Relaxed structures from a DFT study of the aqueous cleavage of the Si-O bond of Si(OSiH3)2(CH3)-OSiH3 (a cluster model of a low-k organosilicate) by HF with acetic acid; 3 further explicit waters, its parts already together

They can include metastable forms and fragments. Learned potentials proposed many of the starting structures.

The reactants' complex (3 C, 1 F, 23 H, 8 O and 4 Si atoms, singlet), relaxed in B3LYP-D4 in a continuum of water:
39
pbc="F F F"
C 1.188 0.789 -3.389
Si 0.839 0.332 -1.642
O 1.454 1.419 -0.6
Si 2.723 1.927 0.314
O -0.784 0.312 -1.349
Si -2.093 -0.618 -1.779
O 1.417 -1.149 -1.285
Si 2.309 -2.467 -1.695
F -2.378 1.648 4.157
C 0.018 -3.01 1.262
C -0.45 -1.621 1.588
O 0.5 -0.789 1.949
O -1.641 -1.307 1.523
O -1.579 2.42 0.347
O -3.13 0.887 2.008
O -0.048 1.674 2.53
H 0.735 0.059 -4.078
H 2.274 0.809 -3.573
H 0.779 1.785 -3.62
H 3.044 0.922 1.354
H 2.35 3.212 0.945
H 3.91 2.125 -0.554
H -3.246 -0.169 -0.973
H -2.375 -0.414 -3.221
H -1.798 -2.048 -1.537
H 3.218 -2.795 -0.572
H 3.104 -2.18 -2.914
H 1.402 -3.61 -1.952
H -2.762 1.546 1.374
H -0.339 -3.277 0.256
H -0.447 -3.711 1.972
H 1.109 -3.1 1.316
H 0.178 0.156 2.167
H -1.659 3.277 -0.098
H -1.281 1.782 -0.335
H -2.576 0.08 1.844
H -2.744 1.32 3.243
H -0.697 1.722 3.258
H -0.523 2.062 1.76

The products' complex (3 C, 1 F, 23 H, 8 O and 4 Si atoms, singlet), relaxed in B3LYP-D4 in a continuum of water:
39
pbc="F F F"
C 2.147 -2.067 0.36
Si 0.542 -2.186 -0.506
O 0.499 -1.368 -1.896
Si -0.186 -0.907 -3.324
O -0.705 -1.746 0.461
Si -2.346 -1.994 0.612
O 1.85 1.552 -0.594
Si 3.126 1.353 -1.633
F 0.252 -3.74 -0.885
C -2.937 1.672 -0.616
C -1.483 1.739 -0.253
O -1.066 1.921 0.889
O -0.667 1.601 -1.28
O -1.895 1.126 3.374
O 2.183 1.209 1.989
O 0.308 -0.521 2.943
H 2.136 -2.69 1.268
H 2.959 -2.415 -0.298
H 2.356 -1.029 0.652
H -1.638 -0.677 -3.149
H 0.486 0.324 -3.787
H 0.023 -1.99 -4.316
H -2.965 -1.998 -0.733
H -2.58 -3.295 1.281
H -2.884 -0.891 1.43
H 4.318 2.076 -1.122
H 2.701 1.923 -2.93
H 3.473 -0.077 -1.808
H 0.3 1.617 -0.984
H -3.126 0.803 -1.264
H -3.194 2.574 -1.195
H -3.558 1.625 0.285
H 1.497 0.592 2.361
H -1.744 1.52 2.484
H -1.746 1.85 4
H 1.973 1.41 0.397
H 2.046 2.05 2.45
H -0.466 0.034 3.201
H 0.01 -0.98 2.136

An intermediate (3 C, 1 F, 23 H, 8 O and 4 Si atoms, singlet), relaxed in B3LYP-D4 in a continuum of water:
39
pbc="F F F"
C 0.823 1.28 0.177
Si -0.897 0.611 -0.102
O -2.23 1.308 0.617
Si -2.953 1.195 2.09
O -1.103 -0.896 -0.861
Si -2.053 -1.297 -2.164
O -1.209 1.447 -1.625
Si -2.225 2.68 -1.992
F -0.691 -0.389 1.442
C 3.242 -1.528 3.892
C 2.198 -1.468 2.819
O 2.269 -2.134 1.782
O 1.212 -0.641 3.079
O 0.921 0.903 -3.255
O 1.039 -2.327 -0.471
O 2.395 -1.093 -2.197
H 0.86 1.791 1.153
H 1.138 1.99 -0.6
H 1.554 0.459 0.219
H -3.496 -0.164 2.336
H -2.029 1.564 3.19
H -4.083 2.158 2.08
H -1.418 -0.935 -3.451
H -2.213 -2.769 -2.109
H -3.381 -0.652 -2.057
H -3.654 2.285 -1.902
H -2.006 3.864 -1.121
H -1.944 3.077 -3.396
H 0.513 -0.592 2.351
H 3.983 -2.304 3.668
H 3.738 -0.546 3.958
H 2.766 -1.72 4.865
H 0.148 -1.856 -0.515
H 0.562 0.598 -4.102
H 1.844 -0.347 -2.568
H 0.126 1.127 -2.709
H 1.439 -2.19 0.454
H 3.175 -0.669 -1.805
H 1.642 -1.823 -1.168

An intermediate (3 C, 1 F, 23 H, 8 O and 4 Si atoms, singlet), relaxed in B3LYP-D4 in a continuum of water:
39
pbc="F F F"
C -1.249 0.513 1.667
Si -0.512 -0.879 0.69
O 0.612 -0.573 -0.478
Si 2.183 -1.006 -0.728
O -1.128 -2.418 0.721
Si -0.796 -3.845 1.475
O -1.92 -0.649 -0.729
Si -2.691 -1.942 -1.48
F 0.677 -1.265 1.898
C 0.775 2.064 -2.794
C 0.861 2.448 -1.345
O -0.121 2.805 -0.689
O 2.06 2.355 -0.815
O -2.46 1.74 -1.509
O 2.152 2.829 1.73
O 2.286 0.531 3.166
H -1.783 0.083 2.532
H -1.954 1.135 1.104
H -0.446 1.152 2.065
H 2.325 -2.479 -0.613
H 3.096 -0.359 0.241
H 2.546 -0.591 -2.101
H -0.969 -3.72 2.942
H -1.759 -4.84 0.949
H 0.585 -4.295 1.178
H -3.636 -2.612 -0.564
H -3.448 -1.329 -2.599
H -1.701 -2.895 -2.021
H 1.735 -0.147 2.72
H 0.117 2.766 -3.324
H 1.765 2.027 -3.265
H 0.314 1.065 -2.85
H -2.527 1.803 -2.474
H -2.128 0.295 -1.065
H -1.639 2.241 -1.267
H 2.047 2.554 0.188
H 2.193 1.985 2.254
H 1.352 3.281 2.039
H 3.186 0.171 3.15
